Relaxed surfaces of Fe2Se3 (R-3c)

Miller indices refer to the conventional cell with roughly a = 6.3 Å, c = 17.3 Å. A slab's termination, or an adsorbate's site, needn't be the most stable one. Unless it was free, the lattice is the bulk crystal's, which may come from another functional.

A (0001) slab (8 Fe and 12 Se atoms), relaxed in r2SCAN:
20
Lattice="6.3058 0 0 -3.1529 5.461 0 0 0 25.1422" pbc="T T F"
Se 5.091 1.953 8.038
Se 2.041 0.104 8.242
Se 2.067 3.654 8.23
Fe 6.125 0.186 9.192
Fe -0.086 3.679 9.389
Fe 3.179 1.864 9.658
Se 0.986 1.874 11.048
Se 4.188 0.003 11.112
Se -2.052 3.616 11.161
Fe 0.015 0.02 12.399
Fe -0.03 3.581 12.735
Se 2.103 3.598 14.023
Se -1.116 5.446 13.973
Se 5.305 1.727 14.087
Fe 3.112 1.737 15.476
Fe -3.082 5.383 15.746
Fe 0.165 3.415 15.942
Se 4.25 3.497 16.892
Se 1.071 5.408 16.905
Se 1.2 1.648 17.096
